Relaxed crystal structures

Ta2GaN (P63/mmc), relaxed in PBEsol:
{"group": "P6_3/mmc", "cell": {"a": 2.951, "c": 14.268}, "sites": [["Ta", "4f", "1/3", "2/3", 0.5958], ["Ga", "2c", "1/3", "2/3", 0.25], ["N", "2a", 0, 0, 0]]}
